Relaxed point defects in Ti4SiN2 (Cmcm)

Each is one defect in a periodic cell, named by the atoms that it adds and removes. Nearby atoms may have rearranged, and its site needn't be the most stable one. Unless it was free, the lattice is the bulk crystal's, which may come from another functional.

Cu in place of one Ti atom (CuN20Si10Ti39), relaxed in r2SCAN:
70
Lattice="-7.8719 -5.0679 0 7.8719 -5.0679 0 0 0 10.5962" pbc="T T T"
Ti -4.705 -5.067 0.016
Ti 4.712 -5.067 0.015
N 0.004 -6.449 0.541
N -3.13 -6.434 0.665
N 3.137 -6.434 0.665
N -1.589 -1.36 0.656
N 1.596 -1.36 0.656
Ti -1.526 -7.704 1.129
Ti 1.533 -7.704 1.129
Ti -3.136 -2.672 1.146
Ti 3.144 -2.672 1.146
Ti 0.004 -2.599 1.104
Cu 0.003 -5.977 2.649
Si 0.004 -9.067 2.651
Ti -6.289 -5.883 2.65
Ti -3.114 -5.871 2.65
Ti 3.122 -5.871 2.65
Ti 6.296 -5.883 2.65
Si -4.721 -3.973 2.651
Si -1.426 -4.038 2.65
Si 1.433 -4.038 2.65
Si 4.728 -3.973 2.651
Ti -1.526 -7.703 4.172
Ti 1.533 -7.703 4.172
Ti -3.137 -2.672 4.155
Ti 3.144 -2.672 4.155
Ti 0.004 -2.598 4.197
N -3.13 -6.433 4.635
N 3.137 -6.433 4.635
N -1.589 -1.359 4.645
N 1.596 -1.359 4.645
N 0.004 -6.448 4.76
Ti 0.004 -10.123 5.308
Ti -4.705 -5.067 5.285
Ti -1.541 -5.073 5.332
Ti 1.548 -5.073 5.332
Ti 4.712 -5.067 5.285
N -1.567 -8.769 5.946
N 1.574 -8.769 5.946
N -3.144 -3.695 5.939
N 0.004 -3.674 5.942
N 3.151 -3.695 5.939
Ti -3.13 -7.474 6.41
Ti 3.137 -7.474 6.41
Ti -1.584 -2.395 6.425
Ti 1.591 -2.395 6.425
Ti 0.004 -7.501 6.481
Si -4.691 -6.17 7.949
Si 4.698 -6.17 7.949
Si -1.574 -6.139 7.949
Si 1.581 -6.139 7.949
Ti -6.276 -4.274 7.948
Ti 6.283 -4.274 7.948
Ti -3.152 -4.216 7.948
Ti 0.004 -4.21 7.948
Ti 3.159 -4.216 7.948
Si 0.004 -1.101 7.948
Ti 0.003 -7.501 9.416
Ti -3.13 -7.474 9.487
Ti 3.137 -7.474 9.487
Ti -1.584 -2.395 9.472
Ti 1.591 -2.395 9.472
N -1.567 -8.769 9.951
N 1.574 -8.769 9.951
N -3.144 -3.695 9.958
N 0.004 -3.674 9.955
N 3.151 -3.695 9.958
Ti 0.004 -10.123 10.589
Ti -1.541 -5.074 10.564
Ti 1.548 -5.074 10.565

Cu in place of one Si atom (CuN20Si9Ti40), relaxed in r2SCAN:
70
Lattice="-7.8719 -5.0679 0 7.8719 -5.0679 0 0 0 10.5962" pbc="T T T"
Ti -4.746 -5.075 0.004
Ti 4.746 -5.075 0.004
N 0 -6.426 0.649
N -1.57 -1.369 0.648
N 1.57 -1.369 0.648
N -3.149 -6.433 0.656
N 3.149 -6.433 0.656
Ti -1.557 -7.705 1.121
Ti 1.557 -7.705 1.121
Ti -3.161 -2.667 1.126
Ti 0 -2.67 1.109
Ti 3.161 -2.667 1.126
Cu 0 -9.036 2.649
Ti -6.334 -5.921 2.649
Ti -3.166 -5.875 2.649
Ti 0 -5.861 2.649
Ti 3.166 -5.875 2.649
Ti 6.334 -5.921 2.649
Si -4.788 -3.971 2.649
Si -1.581 -3.951 2.649
Si 1.581 -3.951 2.649
Si 4.788 -3.971 2.649
Ti -1.557 -7.705 4.177
Ti 1.557 -7.705 4.177
Ti -3.161 -2.667 4.172
Ti 0 -2.67 4.189
Ti 3.161 -2.667 4.172
N -3.149 -6.433 4.642
N 0 -6.426 4.649
N 3.149 -6.433 4.642
N -1.57 -1.369 4.65
N 1.57 -1.369 4.65
Ti -4.746 -5.075 5.294
Ti -1.584 -5.064 5.305
Ti 1.584 -5.064 5.305
Ti 4.746 -5.075 5.294
Ti 0 -0.024 5.361
N -1.569 -8.766 5.94
N 1.569 -8.766 5.94
N -3.155 -3.706 5.948
N 3.155 -3.706 5.948
N 0 -3.711 5.957
Ti -3.151 -7.474 6.419
Ti 0 -7.471 6.424
Ti 3.151 -7.474 6.419
Ti -1.574 -2.416 6.423
Ti 1.574 -2.416 6.423
Si -4.733 -6.168 7.947
Si -1.583 -6.166 7.947
Si 1.583 -6.166 7.947
Si 4.733 -6.168 7.947
Ti 0 -4.252 7.947
Ti -6.3 -4.234 7.947
Ti -3.161 -4.245 7.947
Ti 3.161 -4.245 7.947
Ti 6.3 -4.234 7.947
Si 0 -1.102 7.947
Ti -3.151 -7.474 9.476
Ti 0 -7.471 9.47
Ti 3.151 -7.474 9.476
Ti -1.574 -2.416 9.471
Ti 1.574 -2.416 9.471
N -3.155 -3.706 9.947
N 0 -3.711 9.938
N 3.155 -3.706 9.947
N -1.569 -8.766 9.955
N 1.569 -8.766 9.955
Ti 0 -0.024 10.533
Ti -1.584 -5.064 10.589
Ti 1.584 -5.064 10.589

Cu in place of one N atom (CuN19Si10Ti40), relaxed in r2SCAN:
70
Lattice="-7.8719 -5.0679 0 7.8719 -5.0679 0 0 0 10.5962" pbc="T T T"
Ti 0 -0.011 0.006
N -3.181 -6.429 0.642
N 3.181 -6.429 0.642
N -1.563 -1.377 0.649
N 1.563 -1.377 0.649
Cu 0 -6.127 0.704
Ti -1.705 -7.817 1.132
Ti 1.705 -7.817 1.132
Ti -3.146 -2.658 1.129
Ti 0 -2.721 1.11
Ti 3.146 -2.658 1.129
Si 0 -9 2.622
Si -1.601 -3.971 2.637
Si 1.601 -3.971 2.637
Ti -6.308 -5.905 2.653
Ti -3.125 -5.915 2.653
Ti 3.125 -5.915 2.653
Ti 6.308 -5.905 2.653
Si -4.696 -4.015 2.668
Si 4.696 -4.015 2.668
Ti 0 -5.837 2.937
Ti -1.582 -7.771 4.197
Ti 1.582 -7.771 4.197
Ti -3.157 -2.661 4.177
Ti 0 -2.702 4.163
Ti 3.157 -2.661 4.177
N -1.569 -1.382 4.64
N 1.569 -1.382 4.64
N -3.146 -6.445 4.651
N 3.146 -6.445 4.651
N 0 -6.474 4.768
Ti -4.718 -5.077 5.3
Ti -1.599 -5.072 5.345
Ti 1.599 -5.072 5.345
Ti 4.718 -5.077 5.3
Ti 0 -0.024 5.3
N -3.155 -3.697 5.936
N 3.155 -3.697 5.936
N -1.569 -8.792 5.967
N 1.569 -8.792 5.967
N 0 -3.694 5.957
Ti -3.136 -7.477 6.425
Ti 3.136 -7.477 6.425
Ti -1.576 -2.398 6.413
Ti 1.576 -2.398 6.413
Ti 0 -7.506 6.475
Si -4.702 -6.176 7.923
Si 4.702 -6.176 7.923
Ti -6.282 -4.291 7.94
Ti 6.282 -4.291 7.94
Ti -3.167 -4.213 7.917
Ti 0 -4.218 7.948
Ti 3.167 -4.213 7.917
Si 0 -1.104 7.926
Si -1.577 -6.126 7.952
Si 1.577 -6.126 7.952
Ti 0 -7.589 9.387
Ti -1.574 -2.363 9.448
Ti 1.574 -2.363 9.448
Ti -3.124 -7.455 9.453
Ti 3.124 -7.455 9.453
N -1.589 -8.794 9.942
N 1.589 -8.794 9.942
N -3.197 -3.653 9.915
N 0 -3.656 9.91
N 3.197 -3.653 9.915
Ti -1.809 -4.975 10.478
Ti 1.809 -4.975 10.478
Ti -4.751 -5.072 10.592
Ti 4.751 -5.072 10.592

One N vacancy (N19Si10Ti40), relaxed in r2SCAN:
69
Lattice="-7.8719 -5.0679 0 7.8719 -5.0679 0 0 0 10.5962" pbc="T T T"
Ti 0 -10.117 0.011
Ti -4.722 -5.062 0.003
Ti 4.722 -5.062 0.003
N -3.182 -6.426 0.649
N 3.182 -6.426 0.649
N -1.564 -1.358 0.654
N 1.564 -1.358 0.654
Ti -1.688 -7.771 1.131
Ti 1.688 -7.771 1.131
Ti -3.123 -2.658 1.138
Ti 0 -2.687 1.125
Ti 3.123 -2.658 1.138
Si 0 -8.96 2.594
Ti 0 -5.986 2.612
Ti -3.142 -5.906 2.647
Ti 3.142 -5.906 2.647
Si -1.554 -4.005 2.636
Si 1.554 -4.005 2.636
Ti -6.313 -5.873 2.655
Ti 6.313 -5.873 2.655
Si -4.699 -3.989 2.65
Si 4.699 -3.989 2.65
Ti -1.59 -7.749 4.185
Ti 1.59 -7.749 4.185
Ti -3.136 -2.667 4.175
Ti 0 -2.665 4.167
Ti 3.136 -2.667 4.175
N 0 -6.453 4.632
N -3.154 -6.444 4.645
N 3.154 -6.444 4.645
N -1.568 -1.367 4.646
N 1.568 -1.367 4.646
Ti -4.722 -5.073 5.31
Ti -1.57 -5.074 5.274
Ti 1.57 -5.074 5.274
Ti 4.722 -5.073 5.31
Ti 0 -0.005 5.324
N -3.141 -3.703 5.947
N 0 -3.709 5.946
N 3.141 -3.703 5.947
N -1.574 -8.767 5.959
N 1.574 -8.767 5.959
Ti -3.151 -7.471 6.424
Ti 0 -7.468 6.429
Ti 3.151 -7.471 6.424
Ti -1.568 -2.409 6.42
Ti 1.568 -2.409 6.42
Si -4.729 -6.16 7.943
Si 4.729 -6.16 7.943
Ti -3.15 -4.235 7.941
Ti 3.15 -4.235 7.941
Si 0 -1.088 7.94
Si -1.569 -6.166 7.97
Si 1.569 -6.166 7.97
Ti -6.302 -4.222 7.963
Ti 0 -4.249 7.959
Ti 6.302 -4.222 7.963
Ti -3.156 -7.452 9.477
Ti 0 -7.458 9.545
Ti 3.156 -7.452 9.477
Ti -1.562 -2.386 9.468
Ti 1.562 -2.386 9.468
N -3.139 -3.692 9.944
N 3.139 -3.692 9.944
N -1.59 -8.775 9.954
N 1.59 -8.775 9.954
N 0 -3.724 9.957
Ti -1.658 -5.018 10.579
Ti 1.658 -5.018 10.579
